Relaxed surfaces of Y4Al2O9 (P21/c)

Miller indices refer to the conventional cell with roughly a = 7.4 Å, b = 10.5 Å, c = 11.1 Å, beta = 108.6°. A slab's termination, or an adsorbate's site, needn't be the most stable one. Unless it was free, the lattice is the bulk crystal's, which may come from another functional.

A (20-1) slab with H2O added as an adsorbate (16 Al, 2 H, 73 O and 32 Y atoms), relaxed in r2SCAN with the first 75 atoms held:
123
Lattice="10.4705 0 0 0 21.118 0 0 0 23.2849" pbc="T T F"
O 2.021 5.064 6.387
O 2.933 8.181 6.642
O 2.691 11.761 6.616
O 0.329 1.05 6.772
Al 1.838 6.766 6.821
O 0.303 7.587 6.77
Al 1.947 17.064 6.809
O 2.905 18.489 6.833
Y 1.09 3.193 6.854
Y 1.38 9.846 6.921
O 10.388 11.668 6.907
O 2.419 15.43 6.863
O 0.367 17.761 6.914
Y 1.261 13.366 6.966
Y 1.186 20.106 6.969
O 2.663 2.798 8.222
Al 3.428 11.794 8.224
O 2.753 20.872 8.231
O 7.794 2.588 8.289
O 8.229 5.73 8.383
Y 9.304 7.612 8.44
O 10.352 14.431 8.447
Y 9.288 1.086 8.53
O 2.423 6.509 8.527
O 7.781 9.312 8.503
O 10.289 3.47 8.562
Y 4.022 8.21 8.582
O 0.107 9.494 8.643
Y 9.076 11.14 8.601
Y 4.201 18.985 8.644
O 10.313 19.991 8.621
Al 8.586 4.085 8.727
Y 3.819 4.752 8.668
O 4.938 12.489 8.672
Al 8.665 14.508 8.676
Y 4.019 14.921 8.689
O 4.936 16.976 8.709
Y 9.52 17.78 8.71
Al 3.445 1.292 8.798
O 5.186 6.404 8.772
O 2.86 10.198 8.769
O 2.477 13.188 8.848
O 5.121 1.434 8.885
O 7.862 13.05 8.879
O 8.011 16.059 8.856
O 2.46 15.669 10.086
O 7.994 18.54 10.093
O 7.655 0.435 10.163
Al 1.861 6.519 10.187
Al 7.119 9.247 10.185
O 2.736 18.711 10.182
Y 6.385 2.304 10.346
O 5.157 4.177 10.341
O 0.194 7.019 10.322
O 5.414 8.981 10.319
O 0.062 11.725 10.348
O 10.393 1.179 10.444
O 2.732 1.267 10.394
Y 1.15 3.053 10.439
O 7.967 4.09 10.391
Y 6.567 5.972 10.427
Y 1.267 9.706 10.428
Y 6.236 12.642 10.429
Y 1.001 13.833 10.356
O 5.298 14.75 10.437
Y 6.502 16.769 10.356
Y 1.332 20.503 10.358
O 0.179 17.494 10.466
O 5.429 19.456 10.463
O 2.419 4.922 10.622
O 7.971 7.764 10.603
Al 1.883 17.228 10.6
Al 7.096 19.956 10.598
O 2.758 7.935 10.692
O 7.695 10.806 10.699
O 2.6 13.423 11.925
O 10.32 4.005 12.011
Al 8.584 4.098 12.014
O 2.843 10.395 12.02
O 8.078 16.282 12.033
O 10.413 20.063 12.011
Al 3.329 1.288 12.064
Y 4.269 8.667 12.082
O 10.187 9.567 12.087
Y 9.233 11.564 12.099
O 7.579 13.323 12.052
O 10.09 13.964 12.079
O 5.338 16.994 12.147
Y 9.024 0.556 12.154
O 5.028 1.905 12.236
O 5.068 6.454 12.169
Y 9.544 7.514 12.235
Al 3.424 11.973 12.155
Y 3.845 15.329 12.19
Y 9.255 18.239 12.209
Y 4.032 4.318 12.26
O 2.543 17.166 12.282
Y 4.064 18.866 12.346
O 7.655 19.938 12.251
O 5.104 12.111 12.365
O 2.978 20.759 12.403
O 2.493 2.787 12.453
H 0.306 4.789 12.496
O 7.917 2.559 12.562
O 7.943 5.611 12.564
Al 8.609 14.679 12.599
O 0.717 6.17 13.091
Y 6.412 6.404 13.831
Y 6.315 2.178 13.928
O 5.595 8.694 13.88
O 7.623 11.049 13.944
Y 6.447 13.117 13.885
O 5.121 14.849 13.917
Y 6.597 16.632 13.885
O 5.559 4.291 14.016
H 0.826 6.054 14.038
O 8.125 7.985 13.996
Al 7.171 9.41 13.99
O 5.528 18.935 14.021
Al 7.08 19.713 13.963
O 7.9 14.753 14.221
O 8.167 18.302 14.155
O 7.328 0.313 14.332

A (20-1) slab with H2O added as an adsorbate (16 Al, 2 H, 73 O and 32 Y atoms), relaxed in r2SCAN with the first 75 atoms held:
123
Lattice="10.4705 0 0 0 21.118 0 0 0 23.2849" pbc="T T F"
O 2.021 5.064 6.387
O 2.933 8.181 6.642
O 2.691 11.761 6.616
O 0.329 1.05 6.772
Al 1.838 6.766 6.821
O 0.303 7.587 6.77
Al 1.947 17.064 6.809
O 2.905 18.489 6.833
Y 1.09 3.193 6.854
Y 1.38 9.846 6.921
O 10.388 11.668 6.907
O 2.419 15.43 6.863
O 0.367 17.761 6.914
Y 1.261 13.366 6.966
Y 1.186 20.106 6.969
O 2.663 2.798 8.222
Al 3.428 11.794 8.224
O 2.753 20.872 8.231
O 7.794 2.588 8.289
O 8.229 5.73 8.383
Y 9.304 7.612 8.44
O 10.352 14.431 8.447
Y 9.288 1.086 8.53
O 2.423 6.509 8.527
O 7.781 9.312 8.503
O 10.289 3.47 8.562
Y 4.022 8.21 8.582
O 0.107 9.494 8.643
Y 9.076 11.14 8.601
Y 4.201 18.985 8.644
O 10.313 19.991 8.621
Al 8.586 4.085 8.727
Y 3.819 4.752 8.668
O 4.938 12.489 8.672
Al 8.665 14.508 8.676
Y 4.019 14.921 8.689
O 4.936 16.976 8.709
Y 9.52 17.78 8.71
Al 3.445 1.292 8.798
O 5.186 6.404 8.772
O 2.86 10.198 8.769
O 2.477 13.188 8.848
O 5.121 1.434 8.885
O 7.862 13.05 8.879
O 8.011 16.059 8.856
O 2.46 15.669 10.086
O 7.994 18.54 10.093
O 7.655 0.435 10.163
Al 1.861 6.519 10.187
Al 7.119 9.247 10.185
O 2.736 18.711 10.182
Y 6.385 2.304 10.346
O 5.157 4.177 10.341
O 0.194 7.019 10.322
O 5.414 8.981 10.319
O 0.062 11.725 10.348
O 10.393 1.179 10.444
O 2.732 1.267 10.394
Y 1.15 3.053 10.439
O 7.967 4.09 10.391
Y 6.567 5.972 10.427
Y 1.267 9.706 10.428
Y 6.236 12.642 10.429
Y 1.001 13.833 10.356
O 5.298 14.75 10.437
Y 6.502 16.769 10.356
Y 1.332 20.503 10.358
O 0.179 17.494 10.466
O 5.429 19.456 10.463
O 2.419 4.922 10.622
O 7.971 7.764 10.603
Al 1.883 17.228 10.6
Al 7.096 19.956 10.598
O 2.758 7.935 10.692
O 7.695 10.806 10.699
O 10.324 3.846 11.91
O 2.602 13.402 11.917
Al 8.653 4.037 12
O 2.83 10.375 12.043
O 8.078 16.277 12.037
O 10.424 20.035 11.976
Y 9.136 0.644 12.128
Al 3.33 1.271 12.062
Y 9.435 7.5 12.143
Y 4.296 8.672 12.088
O 10.162 9.512 12.068
Y 9.228 11.577 12.102
O 7.58 13.311 12.054
O 10.083 13.933 12.087
O 5.328 16.971 12.131
O 5.026 1.889 12.225
Y 4.044 4.267 12.249
O 5.085 6.467 12.171
Al 3.425 11.955 12.159
Y 3.838 15.323 12.182
Y 9.225 18.278 12.206
O 2.537 17.151 12.282
Y 4.047 18.851 12.33
O 7.624 20.029 12.295
O 5.108 12.071 12.361
O 2.975 20.743 12.408
O 2.543 2.773 12.49
O 7.826 2.541 12.563
O 7.99 5.592 12.561
Al 8.607 14.677 12.604
Y 6.428 6.356 13.825
Y 6.262 2.169 13.939
O 5.616 8.687 13.887
O 7.649 11.036 13.939
Y 6.444 13.111 13.887
O 5.112 14.824 13.908
Y 6.576 16.631 13.879
O 5.546 4.294 14.026
O 8.152 7.976 13.959
Al 7.19 9.399 13.991
O 5.483 18.841 14.018
Al 6.994 19.693 13.977
O 7.894 14.736 14.224
O 8.13 18.315 14.155
O 9.519 0.704 14.46
O 7.055 0.236 14.609
H 8.542 0.463 14.732
H 10.125 0.073 14.859

A (11-1) slab (16 Al, 72 O and 32 Y atoms), relaxed in r2SCAN with the first 60 atoms held:
120
Lattice="11.2327 0 0 2.5168 12.5562 0 0 0 27.0472" pbc="T T F"
Y 0.315 0.424 10.799
O 4.383 8.564 10.873
O 8.741 1.987 11.071
O 4.622 11.491 11.085
O 8.118 5.173 11.177
Al 12.091 6.278 11.157
Y 12.121 9.854 11.335
Y 9.943 3.871 11.51
O 2.499 5.783 11.454
O 7.353 8.913 11.585
O 11.711 2.505 11.671
O 5.249 5.965 11.759
Y 9.077 7.457 11.94
O 12.314 12.043 11.925
O 4.143 0.007 12.243
Al 8.534 0.684 12.19
Al 6.751 5.224 12.265
Y 5.246 1.907 12.439
O 10.827 6.054 12.363
O 10.127 9.449 12.423
Y 8.246 10.862 12.374
O 6.892 0.217 12.53
O 3.252 3.067 12.492
Al 5.157 11.808 12.728
Y 5.585 8.232 12.779
O 1.274 0.234 13.2
O 6.235 3.853 13.215
O 7.287 6.612 13.199
Y 3.662 5.179 13.274
O 13.11 9.808 13.429
O 5.674 10.398 13.618
O 8.98 1.038 13.848
Y 1.372 2.471 13.773
O 10.031 3.797 13.832
O 3.76 7.416 13.847
Al 2.394 8.398 14.319
Y 13.198 11.974 14.268
O 9.374 7.432 14.518
O 1.781 4.583 14.555
Y 11.02 5.743 14.608
O 8.656 10.757 14.624
O 5.44 1.596 14.684
Y 10.537 9.344 14.673
Al 9.515 2.426 14.782
O 12.124 7.643 14.804
Al 7.733 6.966 14.857
Y 7.19 0.192 15.107
O 6.469 8.164 15.122
O 11.017 1.685 15.288
O 4.555 5.145 15.376
Y 6.323 3.779 15.537
O 11.43 11.293 15.462
O 2.535 1.866 15.593
Y 6.663 10.352 15.712
Al 4.176 1.372 15.89
O 8.149 2.477 15.871
O 7.525 5.663 15.976
O 2.929 8.715 15.962
Y 4.719 7.226 16.249
O 3.167 11.643 16.174
O 10.144 6.017 7.832
O 8.926 9.512 7.974
O 1.197 3.771 8.13
O 10.294 12.367 8.093
Y 12.368 11.485 8.221
Al 10.979 4.578 8.483
O 6.826 3.579 8.556
Y 10.47 8.012 8.619
Al 9.475 10.969 8.823
Y 8.045 5.506 8.931
O 5.544 10.408 8.938
O 10.264 0.717 8.997
Y 8.342 1.892 8.978
O 9.505 3.708 8.998
O 6.239 6.888 8.968
Al 5.31 3.232 9.23
Y 7.157 8.929 9.327
O 4.052 4.343 9.369
O 11.027 10.239 9.399
O 2.149 1.257 9.728
O 2.536 10.575 9.683
O 8.875 7.451 9.801
Y 6.285 12.475 9.889
Y 4.295 6.476 9.976
O 8.219 11.17 10.028
O 5.236 1.759 10.093
Y 2.046 3.404 10.1
Al 4.218 10.114 10.05
O 11.442 4.979 10.176
O 11.897 7.827 10.37
O 6.887 12.38 16.677
O 4.824 2.671 16.871
Y 2.988 4.246 16.947
O 11.031 5.891 16.954
O 10.565 9.036 17.019
Al 3.333 10.092 16.997
Y 0.738 1.174 17.071
O 7.391 0.199 17.246
Y 12.498 7.731 17.159
O 2.885 6.393 17.319
O 5.014 9.632 17.364
O 7.756 9.967 17.648
O 0.982 3.307 17.678
Y 11.627 11.277 17.72
Al 10.956 4.418 17.817
O 6.761 3.942 18.049
O 10.028 0.762 18.079
Y 8.221 2.143 18.116
Y 7.925 5.758 18.069
O 6.003 6.932 18.051
O 2.006 9.798 18.109
Al 9.308 9.237 18.224
Y 8.313 12.194 18.428
O 9.441 4.071 18.492
Al 5.287 3.072 18.564
Y 6.415 8.721 18.826
O 3.837 3.879 18.917
O 8.489 7.839 18.954
O 9.857 10.694 19.073
O 6.122 1.633 19.216

A (11-1) slab (16 Al, 72 O and 32 Y atoms), relaxed in r2SCAN with the first 88 atoms held:
120
Lattice="11.2327 0 0 2.5168 12.5562 0 0 0 27.0472" pbc="T T F"
O 10.144 6.017 6.582
O 8.926 9.512 6.724
O 10.294 12.367 6.843
O 1.197 3.771 6.88
Y 12.368 11.485 6.971
Al 10.979 4.578 7.233
O 6.826 3.579 7.306
Y 10.47 8.012 7.369
Al 9.475 10.969 7.573
O 10.264 0.717 7.747
Y 8.342 1.892 7.728
O 9.505 3.708 7.748
Y 8.045 5.506 7.681
O 6.239 6.888 7.718
O 5.544 10.408 7.688
Al 5.31 3.232 7.98
O 4.052 4.343 8.119
Y 7.157 8.929 8.077
O 11.027 10.239 8.149
O 2.536 10.575 8.433
O 2.149 1.257 8.478
O 8.875 7.451 8.551
Y 6.285 12.475 8.639
Y 4.295 6.476 8.726
O 5.236 1.759 8.843
Al 4.218 10.114 8.8
O 8.219 11.17 8.778
Y 2.046 3.404 8.85
O 11.442 4.979 8.926
O 11.897 7.827 9.12
Y 0.315 0.424 9.549
O 4.383 8.564 9.623
O 8.741 1.987 9.821
O 4.622 11.491 9.835
O 8.118 5.173 9.927
Al 12.091 6.278 9.907
Y 12.121 9.854 10.085
O 2.499 5.783 10.204
Y 9.943 3.871 10.26
O 7.353 8.913 10.335
O 11.711 2.505 10.421
O 5.249 5.965 10.509
Y 9.077 7.457 10.69
O 12.314 12.043 10.675
Al 8.534 0.684 10.94
O 4.143 0.007 10.993
Al 6.751 5.224 11.015
O 10.827 6.054 11.113
Y 8.246 10.862 11.124
Y 5.246 1.907 11.189
O 3.252 3.067 11.242
O 10.127 9.449 11.173
O 6.892 0.217 11.28
Y 5.585 8.232 11.529
Al 5.157 11.808 11.478
O 7.287 6.612 11.949
O 1.274 0.234 11.95
O 6.235 3.853 11.965
Y 3.662 5.179 12.024
O 13.11 9.808 12.179
O 5.674 10.398 12.368
Y 1.372 2.471 12.523
O 8.98 1.038 12.598
O 10.031 3.797 12.582
O 3.76 7.416 12.597
Y 13.198 11.974 13.018
Al 2.394 8.398 13.069
O 1.781 4.583 13.305
O 9.374 7.432 13.268
O 5.44 1.596 13.434
Y 11.02 5.743 13.358
Y 10.537 9.344 13.423
O 8.656 10.757 13.374
Al 9.515 2.426 13.532
Al 7.733 6.966 13.607
O 12.124 7.643 13.554
Y 7.19 0.192 13.857
O 6.469 8.164 13.872
O 11.017 1.685 14.038
O 4.555 5.145 14.126
O 11.43 11.293 14.212
O 2.535 1.866 14.343
Y 6.323 3.779 14.287
Y 6.663 10.352 14.462
Al 4.176 1.372 14.64
O 8.149 2.477 14.621
O 7.525 5.663 14.726
O 2.929 8.715 14.712
Y 4.601 7.111 15.016
O 3.099 11.618 15.024
O 6.89 12.382 15.424
O 4.813 2.677 15.611
Y 2.944 4.18 15.691
O 10.996 5.886 15.698
Y 0.707 1.16 15.841
O 10.548 9.03 15.755
Al 3.315 10.06 15.796
Y 12.458 7.729 15.906
O 7.39 0.193 15.996
O 2.814 6.336 16.058
O 4.998 9.668 16.164
O 0.943 3.3 16.428
O 7.747 9.968 16.399
Y 11.633 11.272 16.467
Al 10.924 4.419 16.57
O 6.737 3.935 16.794
Y 7.897 5.757 16.819
O 5.955 6.906 16.801
O 10.009 0.766 16.851
Y 8.202 2.141 16.872
O 1.971 9.738 16.884
Al 9.294 9.23 16.966
Y 8.309 12.179 17.176
Al 5.267 3.062 17.31
O 9.414 4.071 17.254
Y 6.388 8.705 17.555
O 3.798 3.839 17.661
O 8.473 7.828 17.685
O 9.859 10.682 17.815
O 6.105 1.626 17.959

A (11-1) slab with H2O added as an adsorbate (16 Al, 2 H, 73 O and 32 Y atoms), relaxed in r2SCAN with the first 88 atoms held:
123
Lattice="11.2327 0 0 2.5168 12.5562 0 0 0 27.0472" pbc="T T F"
O 10.144 6.017 6.582
O 8.926 9.512 6.724
O 10.294 12.367 6.843
O 1.197 3.771 6.88
Y 12.368 11.485 6.971
Al 10.979 4.578 7.233
O 6.826 3.579 7.306
Y 10.47 8.012 7.369
Al 9.475 10.969 7.573
O 10.264 0.717 7.747
Y 8.342 1.892 7.728
O 9.505 3.708 7.748
Y 8.045 5.506 7.681
O 6.239 6.888 7.718
O 5.544 10.408 7.688
Al 5.31 3.232 7.98
O 4.052 4.343 8.119
Y 7.157 8.929 8.077
O 11.027 10.239 8.149
O 2.536 10.575 8.433
O 2.149 1.257 8.478
O 8.875 7.451 8.551
Y 6.285 12.475 8.639
Y 4.295 6.476 8.726
O 5.236 1.759 8.843
Al 4.218 10.114 8.8
O 8.219 11.17 8.778
Y 2.046 3.404 8.85
O 11.442 4.979 8.926
O 11.897 7.827 9.12
Y 0.315 0.424 9.549
O 4.383 8.564 9.623
O 8.741 1.987 9.821
O 4.622 11.491 9.835
O 8.118 5.173 9.927
Al 12.091 6.278 9.907
Y 12.121 9.854 10.085
O 2.499 5.783 10.204
Y 9.943 3.871 10.26
O 7.353 8.913 10.335
O 11.711 2.505 10.421
O 5.249 5.965 10.509
Y 9.077 7.457 10.69
O 12.314 12.043 10.675
Al 8.534 0.684 10.94
O 4.143 0.007 10.993
Al 6.751 5.224 11.015
O 10.827 6.054 11.113
Y 8.246 10.862 11.124
Y 5.246 1.907 11.189
O 3.252 3.067 11.242
O 10.127 9.449 11.173
O 6.892 0.217 11.28
Y 5.585 8.232 11.529
Al 5.157 11.808 11.478
O 7.287 6.612 11.949
O 1.274 0.234 11.95
O 6.235 3.853 11.965
Y 3.662 5.179 12.024
O 13.11 9.808 12.179
O 5.674 10.398 12.368
Y 1.372 2.471 12.523
O 8.98 1.038 12.598
O 10.031 3.797 12.582
O 3.76 7.416 12.597
Y 13.198 11.974 13.018
Al 2.394 8.398 13.069
O 1.781 4.583 13.305
O 9.374 7.432 13.268
O 5.44 1.596 13.434
Y 11.02 5.743 13.358
Y 10.537 9.344 13.423
O 8.656 10.757 13.374
Al 9.515 2.426 13.532
Al 7.733 6.966 13.607
O 12.124 7.643 13.554
Y 7.19 0.192 13.857
O 6.469 8.164 13.872
O 11.017 1.685 14.038
O 4.555 5.145 14.126
O 11.43 11.293 14.212
O 2.535 1.866 14.343
Y 6.323 3.779 14.287
Y 6.663 10.352 14.462
Al 4.176 1.372 14.64
O 8.149 2.477 14.621
O 7.525 5.663 14.726
O 2.929 8.715 14.712
Y 4.607 7.142 15.021
O 3.08 11.628 15.074
Y 2.818 4.204 15.38
O 6.917 12.393 15.42
O 10.843 5.839 15.538
O 4.666 2.722 15.678
O 10.569 9.035 15.758
Al 3.299 10.039 15.808
Y 0.681 1.222 15.87
O 7.416 0.217 16.001
O 2.846 6.269 16.001
Y 12.375 7.596 16.043
O 5 9.621 16.154
O 0.988 3.381 16.435
O 7.761 9.978 16.394
Y 11.665 11.248 16.459
O 6.795 3.927 16.715
Al 11.096 4.675 16.842
Y 8.055 5.747 16.773
O 5.959 6.844 16.835
O 10.034 0.763 16.883
Y 8.316 2.181 16.859
O 1.971 9.707 16.917
Al 9.312 9.235 16.959
Y 8.346 12.178 17.173
Al 5.368 3.083 17.269
O 9.496 4.078 17.271
Y 6.413 8.666 17.537
O 8.488 7.824 17.649
O 4.034 4.077 17.829
O 9.875 10.685 17.814
O 11.79 5.988 17.883
O 6.069 1.646 17.971
H 4.18 5.018 17.957
H 1.174 5.776 18.585

A (11-1) slab with H2O added as an adsorbate (16 Al, 2 H, 73 O and 32 Y atoms), relaxed in r2SCAN with the first 88 atoms held:
123
Lattice="11.2327 0 0 2.5168 12.5562 0 0 0 27.0472" pbc="T T F"
O 10.144 6.017 6.582
O 8.926 9.512 6.724
O 10.294 12.367 6.843
O 1.197 3.771 6.88
Y 12.368 11.485 6.971
Al 10.979 4.578 7.233
O 6.826 3.579 7.306
Y 10.47 8.012 7.369
Al 9.475 10.969 7.573
O 10.264 0.717 7.747
Y 8.342 1.892 7.728
O 9.505 3.708 7.748
Y 8.045 5.506 7.681
O 6.239 6.888 7.718
O 5.544 10.408 7.688
Al 5.31 3.232 7.98
O 4.052 4.343 8.119
Y 7.157 8.929 8.077
O 11.027 10.239 8.149
O 2.536 10.575 8.433
O 2.149 1.257 8.478
O 8.875 7.451 8.551
Y 6.285 12.475 8.639
Y 4.295 6.476 8.726
O 5.236 1.759 8.843
Al 4.218 10.114 8.8
O 8.219 11.17 8.778
Y 2.046 3.404 8.85
O 11.442 4.979 8.926
O 11.897 7.827 9.12
Y 0.315 0.424 9.549
O 4.383 8.564 9.623
O 8.741 1.987 9.821
O 4.622 11.491 9.835
O 8.118 5.173 9.927
Al 12.091 6.278 9.907
Y 12.121 9.854 10.085
O 2.499 5.783 10.204
Y 9.943 3.871 10.26
O 7.353 8.913 10.335
O 11.711 2.505 10.421
O 5.249 5.965 10.509
Y 9.077 7.457 10.69
O 12.314 12.043 10.675
Al 8.534 0.684 10.94
O 4.143 0.007 10.993
Al 6.751 5.224 11.015
O 10.827 6.054 11.113
Y 8.246 10.862 11.124
Y 5.246 1.907 11.189
O 3.252 3.067 11.242
O 10.127 9.449 11.173
O 6.892 0.217 11.28
Y 5.585 8.232 11.529
Al 5.157 11.808 11.478
O 7.287 6.612 11.949
O 1.274 0.234 11.95
O 6.235 3.853 11.965
Y 3.662 5.179 12.024
O 13.11 9.808 12.179
O 5.674 10.398 12.368
Y 1.372 2.471 12.523
O 8.98 1.038 12.598
O 10.031 3.797 12.582
O 3.76 7.416 12.597
Y 13.198 11.974 13.018
Al 2.394 8.398 13.069
O 1.781 4.583 13.305
O 9.374 7.432 13.268
O 5.44 1.596 13.434
Y 11.02 5.743 13.358
Y 10.537 9.344 13.423
O 8.656 10.757 13.374
Al 9.515 2.426 13.532
Al 7.733 6.966 13.607
O 12.124 7.643 13.554
Y 7.19 0.192 13.857
O 6.469 8.164 13.872
O 11.017 1.685 14.038
O 4.555 5.145 14.126
O 11.43 11.293 14.212
O 2.535 1.866 14.343
Y 6.323 3.779 14.287
Y 6.663 10.352 14.462
Al 4.176 1.372 14.64
O 8.149 2.477 14.621
O 7.525 5.663 14.726
O 2.929 8.715 14.712
Y 4.623 7.122 14.993
O 3.06 11.619 15.032
O 6.903 12.388 15.422
O 4.801 2.686 15.614
Y 2.958 4.198 15.712
O 11.041 5.878 15.694
Y 0.709 1.165 15.843
O 10.568 9.03 15.777
Al 3.342 10.064 15.771
Y 12.458 7.714 15.894
O 7.414 0.181 15.999
O 2.851 6.368 16.127
O 5.034 9.687 16.054
O 0.961 3.299 16.443
O 7.742 9.987 16.423
Y 11.65 11.268 16.471
Al 10.935 4.415 16.572
O 6.745 3.928 16.787
Y 7.884 5.771 16.827
O 5.948 6.891 16.769
O 10.018 0.761 16.856
Y 8.206 2.14 16.873
Al 9.28 9.226 16.978
O 2.077 9.707 16.96
O 9.419 4.076 17.24
Y 8.323 12.164 17.177
Al 5.276 3.063 17.311
Y 6.302 8.705 17.565
O 3.826 3.875 17.671
O 8.457 7.822 17.685
O 9.889 10.677 17.812
O 6.11 1.623 17.95
H 3.311 8.89 18.145
H 3.874 7.455 18.25
O 4.056 8.366 18.535
